Relaxed surfaces of GeZn6Be21Te28 (R3)

Miller indices refer to the conventional cell with roughly a = 21.7 Å, c = 10.0 Å. A slab's termination, or an adsorbate's site, needn't be the most stable one. Unless it was free, the lattice is the bulk crystal's, which may come from another functional.

A (3-2-12) slab (63 Be, 3 Ge, 84 Te and 18 Zn atoms), relaxed in r2SCAN with the first 56 atoms held:
168
Lattice="14.2009 0 0 4.7311 23.4312 0 0 0 24.7799" pbc="T T F"
Te 11.904 15.868 11.249
Zn 9.46 16.74 11.247
Be 16.57 16.729 11.229
Zn 0.007 0.018 11.283
Te 7.37 2.41 11.264
Te 14.204 2.618 11.267
Ge 4.734 3.348 11.273
Be 11.839 3.35 11.269
Te 11.923 5.823 11.263
Te 4.728 6.146 11.264
Be 2.337 6.732 11.267
Zn 9.464 6.675 11.255
Te 2.437 9.2 11.272
Te 9.457 9.274 11.289
Be 7.1 10.044 11.285
Zn 14.177 10.036 11.261
Te 7.176 12.522 11.297
Te 14.182 12.63 11.255
Zn 4.732 13.39 11.295
Be 11.823 13.388 11.308
Te 4.734 15.993 11.267
Te 16.665 19.205 11.273
Te 9.459 19.343 11.265
Be 7.094 20.082 11.261
Zn 14.218 20.083 11.284
Te 7.184 22.558 11.271
Te 14.221 22.677 11.282
Be 11.855 23.394 11.273
Te 15.248 15.804 13.089
Te 15.325 5.826 13.232
Te 5.869 19.211 13.227
Te 10.594 22.55 13.235
Be 10.656 0.009 13.329
Te 10.632 2.484 13.257
Be 1.144 3.349 13.343
Be 8.317 3.338 13.336
Be 5.926 6.729 13.331
Be 13.009 6.691 13.313
Te 5.875 9.197 13.263
Be 3.543 10.046 13.323
Be 10.649 10.035 13.325
Te 10.608 12.516 13.274
Be 8.292 13.389 13.33
Be 15.362 13.354 13.303
Be 5.954 16.733 13.294
Be 12.98 16.742 13.295
Be 10.643 20.077 13.313
Be 17.763 20.118 13.298
Be 8.263 23.391 13.341
Te 8.234 5.815 13.372
Te 12.966 9.167 13.394
Te 3.492 12.52 13.407
Te 8.265 15.867 13.383
Te 12.966 19.218 13.396
Te 17.714 22.588 13.401
Te 3.407 2.409 13.551
Ge 11.602 13.222 6.872
Te 14.382 2.482 7.04
Te 7.188 2.707 7.067
Te 4.932 5.897 7.07
Te 11.898 6.052 7.065
Te 9.678 9.227 7.085
Te 2.401 9.436 7.087
Te 14.258 12.586 7.149
Te 7.176 12.774 7.087
Te 4.934 15.901 7.066
Te 11.888 15.939 7.145
Te 9.691 19.194 7.08
Te 16.631 19.449 7.078
Te 14.399 22.588 7.096
Te 7.148 22.717 7.058
Zn 7.428 0.238 7.646
Zn 12.159 3.574 7.6
Zn 2.684 6.961 7.636
Zn 7.442 10.308 7.636
Zn 16.893 16.974 7.605
Zn 7.432 20.25 7.618
Be 0.318 0.201 7.71
Be 5.071 3.601 7.676
Be 9.797 6.94 7.721
Be 14.476 10.29 7.726
Be 5.052 13.627 7.733
Be 9.795 16.908 7.72
Be 14.518 20.305 7.738
Te 3.434 2.418 8.911
Be 1.147 3.331 9.143
Te 8.221 5.824 9.126
Te 12.934 9.152 9.147
Te 3.463 12.532 9.147
Te 8.207 15.843 9.147
Te 12.959 19.174 9.149
Be 8.309 3.339 9.153
Be 5.908 6.739 9.156
Be 12.992 6.675 9.176
Be 10.612 10.042 9.213
Be 3.519 10.055 9.188
Be 8.27 13.361 9.213
Be 15.316 13.391 9.198
Be 5.888 16.714 9.181
Be 12.998 16.675 9.193
Be 10.637 20.05 9.183
Be 17.732 20.066 9.187
Te 17.696 22.547 9.162
Be 8.255 23.383 9.153
Be 15.374 23.417 9.192
Te 10.613 2.465 9.299
Te 15.312 5.811 9.295
Te 5.853 9.204 9.299
Te 10.611 12.528 9.333
Te 15.316 15.852 9.274
Te 5.843 19.182 9.31
Te 10.581 22.531 9.304
Te 7.063 2.573 15.328
Te 4.784 5.804 15.327
Te 11.801 5.93 15.332
Te 9.52 9.155 15.338
Te 2.334 9.284 15.335
Te 14.254 12.507 15.331
Te 7.058 12.639 15.348
Te 4.816 15.847 15.29
Te 11.816 15.968 15.325
Te 9.529 19.192 15.333
Te 16.542 19.342 15.291
Te 14.251 22.53 15.335
Te 14.246 2.464 15.369
Be 9.449 6.686 15.385
Be 14.183 10.04 15.393
Be 4.687 13.368 15.422
Be 9.471 16.726 15.392
Be 14.161 20.05 15.414
Te 7.067 22.636 15.363
Be 18.927 23.425 15.417
Be 4.709 3.33 15.46
Zn 11.766 3.304 15.506
Zn 2.296 6.656 15.462
Zn 7.038 10.017 15.492
Zn 11.776 13.35 15.5
Zn 7.031 20.012 15.475
Zn 11.761 23.374 15.467
Ge 16.331 16.568 15.63
Be 3.846 0.225 16.92
Be 10.955 0.187 16.9
Be 1.514 3.539 16.923
Be 8.559 3.58 16.893
Be 6.224 6.901 16.889
Be 13.306 6.938 16.891
Be 10.967 10.24 16.898
Be 3.821 10.304 16.908
Be 8.573 13.63 16.902
Be 6.234 16.931 16.886
Be 10.988 20.252 16.906
Be 18.039 20.31 16.891
Be 15.531 13.534 17.098
Be 13.206 16.828 17.096
Te 3.631 2.553 17.541
Te 8.351 5.915 17.454
Te 13.096 9.267 17.467
Te 3.574 12.633 17.489
Te 8.361 15.963 17.46
Te 13.102 19.245 17.484
Te 17.814 22.636 17.473
Te 15.29 5.797 17.638
Te 5.804 9.146 17.645
Te 5.805 19.162 17.648
Te 10.565 22.508 17.644
Te 10.528 2.431 17.656
Te 10.545 12.483 17.655
Te 14.789 15.479 18.23

A (14-50) slab (63 Be, 3 Ge, 84 Te and 18 Zn atoms), relaxed in r2SCAN with the first 56 atoms held:
168
Lattice="10.0389 0 0 3.3463 33.138 0 0 0 24.7914" pbc="T T F"
Be 3.35 4.732 11.23
Be 10.032 0.003 11.274
Te 4.076 2.361 11.269
Zn 6.675 2.355 11.282
Te 0.874 4.632 11.28
Te 7.464 7.114 11.263
Zn 10.062 7.088 11.274
Te 4.219 9.406 11.257
Be 6.698 9.475 11.272
Zn 3.329 11.848 11.28
Te 10.769 11.834 11.282
Te 7.561 14.113 11.278
Be 10.038 14.204 11.322
Te 4.117 16.572 11.291
Zn 6.715 16.575 11.262
Be 3.363 18.93 11.275
Te 10.926 18.865 11.289
Te 7.464 21.287 11.268
Zn 10.062 21.31 11.285
Te 4.274 23.396 11.274
Be 6.722 23.642 11.278
Ge 3.352 26.037 11.274
Te 10.595 26.037 11.274
Te 7.538 28.323 11.267
Be 10.007 28.428 11.266
Te 4.076 30.779 11.271
Zn 6.675 30.77 11.26
Te 10.903 33.045 11.272
Te 4.274 6.055 13.086
Te 0.869 1.224 13.244
Te 7.557 10.7 13.244
Te 10.913 29.634 13.232
Be 3.345 1.141 13.301
Be 10.007 3.531 13.307
Be 6.722 5.928 13.297
Be 3.345 8.325 13.299
Be 10.032 10.65 13.326
Be 6.686 13.018 13.321
Be 3.351 15.383 13.331
Te 10.912 15.431 13.279
Be 10.055 17.757 13.328
Te 4.234 20.142 13.255
Be 6.709 20.121 13.318
Be 3.35 22.45 13.348
Be 10.007 24.848 13.349
Te 7.538 24.9 13.257
Be 6.722 27.238 13.346
Be 3.35 29.627 13.344
Be 10.044 31.95 13.318
Te 7.538 3.585 13.397
Te 0.869 8.333 13.399
Te 4.211 13.063 13.406
Te 7.58 17.801 13.378
Te 10.913 22.543 13.409
Te 7.566 31.971 13.385
Te 4.274 27.358 13.562
Ge 10.211 14.431 6.882
Te 4.173 2.172 7.078
Te 0.624 4.687 7.091
Te 7.52 6.922 7.081
Te 3.967 9.447 7.073
Te 4.22 16.303 7.083
Te 10.705 18.83 7.091
Te 7.546 21.076 7.073
Te 3.974 23.556 7.061
Te 10.851 25.818 7.072
Te 7.378 28.37 7.056
Te 4.195 30.63 7.054
Te 10.677 33.09 7.083
Te 10.85 11.779 7.169
Te 7.497 14.133 7.16
Zn 3.101 4.418 7.615
Zn 6.438 9.164 7.637
Zn 3.141 18.542 7.628
Zn 6.443 23.305 7.624
Zn 9.84 28.09 7.621
Zn 13.153 32.859 7.624
Be 6.452 2.058 7.735
Be 9.8 6.806 7.734
Be 3.113 11.566 7.735
Be 6.512 16.219 7.726
Be 9.823 20.944 7.734
Be 3.103 25.679 7.675
Be 6.475 30.471 7.71
Te 4.263 27.343 8.898
Te 0.875 8.38 9.143
Te 7.598 17.806 9.143
Te 10.919 22.531 9.144
Be 6.72 27.245 9.144
Be 3.364 29.638 9.149
Te 7.571 32.025 9.15
Be 3.351 1.209 9.183
Te 7.559 3.619 9.163
Be 10.042 3.58 9.195
Be 6.705 5.952 9.187
Be 3.353 8.332 9.176
Be 10.034 10.719 9.213
Be 6.76 13.037 9.217
Te 4.264 13.093 9.16
Be 3.368 15.404 9.216
Be 10.089 17.748 9.215
Be 6.722 20.121 9.182
Be 3.36 22.442 9.157
Be 10.009 24.847 9.159
Be 10.051 31.981 9.184
Te 0.878 1.268 9.322
Te 4.225 6.004 9.271
Te 7.575 10.72 9.318
Te 10.916 15.408 9.343
Te 4.243 20.138 9.291
Te 7.542 24.902 9.289
Te 10.932 29.666 9.308
Te 7.454 0.046 15.336
Te 4.227 2.283 15.298
Te 0.727 4.757 15.299
Te 7.587 7.048 15.324
Te 4.119 9.484 15.325
Te 10.929 11.76 15.343
Te 7.46 14.219 15.337
Te 4.243 16.494 15.346
Te 10.814 18.964 15.343
Te 7.584 21.243 15.335
Te 10.929 25.988 15.349
Be 6.704 2.408 15.423
Be 10.063 7.14 15.41
Be 3.359 11.831 15.401
Be 6.713 16.573 15.387
Be 10.05 21.311 15.409
Te 4.105 23.7 15.35
Te 7.48 28.44 15.362
Te 4.23 30.743 15.358
Be 6.701 30.784 15.406
Zn 0.042 0.089 15.494
Zn 6.741 9.531 15.472
Zn 10.082 14.242 15.501
Zn 3.404 18.977 15.482
Zn 6.728 23.727 15.488
Be 3.36 26.059 15.477
Zn 10.104 28.486 15.486
Ge 3.504 4.974 15.629
Be 3.13 0.88 16.897
Be 9.778 3.281 16.909
Be 9.86 10.304 16.911
Be 6.465 12.707 16.899
Be 3.162 15.043 16.905
Be 9.811 17.454 16.898
Be 6.502 19.791 16.893
Be 3.107 22.188 16.907
Be 9.844 24.534 16.906
Be 6.458 26.938 16.923
Be 3.163 29.281 16.925
Be 9.804 31.683 16.901
Be 6.552 5.777 17.086
Be 3.249 8.094 17.088
Te 7.452 3.531 17.482
Te 0.835 8.191 17.484
Te 4.133 12.916 17.476
Te 7.479 17.665 17.462
Te 10.816 22.406 17.481
Te 4.135 27.159 17.548
Te 7.47 31.897 17.468
Te 7.608 10.729 17.647
Te 4.257 20.21 17.647
Te 0.895 1.312 17.663
Te 10.954 15.477 17.654
Te 7.597 24.949 17.652
Te 10.952 29.708 17.656
Te 4.596 6.497 18.215

A (10-10) slab (42 Be, 2 Ge, 56 Te and 12 Zn atoms), relaxed in r2SCAN with the first 43 atoms held:
112
Lattice="10.0389 0 0 0 21.6939 0 0 0 26.7767" pbc="T T F"
Zn 0.023 1.558 11.141
Be 0.029 12.412 11.127
Te 7.464 1.549 11.169
Te 4.234 3.801 11.599
Be 6.709 3.868 11.599
Be 6.691 14.765 11.581
Te 4.215 14.754 11.681
Te 0.771 6.183 12.037
Be 3.339 17.043 12.047
Te 0.864 17.108 11.976
Zn 3.369 6.203 12.058
Te 7.621 8.253 12.441
Be 0.029 8.494 12.492
Be 10.032 19.369 12.49
Te 7.557 19.398 12.582
Te 4.219 0.053 12.905
Te 3.903 10.847 12.94
Ge 6.698 10.847 12.94
Be 6.698 21.69 12.947
Be 3.363 2.328 13.392
Te 0.887 2.362 13.45
Te 0.845 13.093 13.366
Be 3.315 13.197 13.384
Be 0.016 4.651 13.83
Te 7.58 4.684 13.772
Te 7.423 15.504 13.833
Zn 10.022 15.497 13.821
Be 6.697 6.932 14.299
Te 4.211 17.729 14.263
Be 6.686 17.822 14.283
Te 4.22 7.012 14.377
Te 0.845 9.355 14.673
Te 0.73 20.139 14.723
Zn 3.329 20.131 14.735
Be 3.315 9.288 14.753
Be 0.004 0.781 15.133
Te 7.567 0.673 15.163
Be 0.029 11.635 15.202
Te 7.621 11.711 15.436
Te 4.22 14.009 15.543
Te 4.117 3.114 15.616
Zn 6.715 3.086 15.622
Be 6.697 13.981 15.651
Te 7.244 13.177 6.917
Te 3.841 4.501 7.382
Te 4.139 15.699 7.361
Te 0.842 6.775 7.872
Be 6.341 15.123 7.99
Te 0.736 17.756 7.973
Zn 6.101 4.84 8.187
Te 7.609 20.293 8.241
Te 7.327 9.243 8.286
Be 3.1 6.517 8.471
Be 3.05 17.477 8.511
Be 6.509 11.533 8.699
Be 8.642 13.496 8.709
Te 4.145 0.692 8.847
Zn 9.785 8.88 8.806
Te 4.103 11.445 8.761
Be 9.832 19.736 8.94
Te 0.882 3.063 9.219
Zn 3.529 13.914 9.213
Be 6.447 0.372 9.349
Be 3.312 2.962 9.412
Te 0.81 13.973 9.402
Be 0.218 5.31 9.746
Te 7.535 16.243 9.8
Be 0.017 16.276 9.808
Te 7.702 5.455 9.941
Zn 6.719 18.735 10.15
Te 4.231 7.807 10.158
Be 6.721 7.805 10.154
Te 4.098 18.631 10.314
Be 3.333 10.119 10.608
Te 0.895 20.829 10.747
Be 3.373 20.973 10.691
Te 0.856 10.106 10.775
Te 7.633 12.605 10.79
Te 0.896 5.367 16.021
Be 3.396 5.399 16.116
Be 3.347 16.297 16.112
Te 0.847 16.333 16.171
Te 7.56 18.691 16.425
Te 7.458 7.743 16.475
Be 10.017 18.671 16.549
Zn 0.044 7.777 16.664
Te 4.304 9.975 16.942
Zn 3.154 12.231 17.006
Be 6.723 20.933 16.991
Te 4.236 20.996 17.045
Be 6.824 10.072 17.177
Te 0.879 1.566 17.31
Be 9.854 3.691 17.313
Be 9.697 14.612 17.307
Be 3.431 1.641 17.519
Te 0.671 12.401 17.509
Be 6.386 6.049 17.76
Zn 6.408 16.881 17.796
Te 7.441 14.556 17.941
Te 7.591 3.946 18.07
Be 3.095 19.229 18.148
Be 3.179 8.284 18.177
Te 4.105 6.103 18.368
Te 3.934 17.007 18.383
Be 9.703 10.457 18.722
Te 0.792 19.313 18.752
Te 0.972 8.485 19.007
Be 6.352 2.012 19.082
Te 7.46 21.602 19.209
Te 7.512 10.51 19.365
Ge 0.118 0.154 19.554
Te 4.156 2.267 19.66
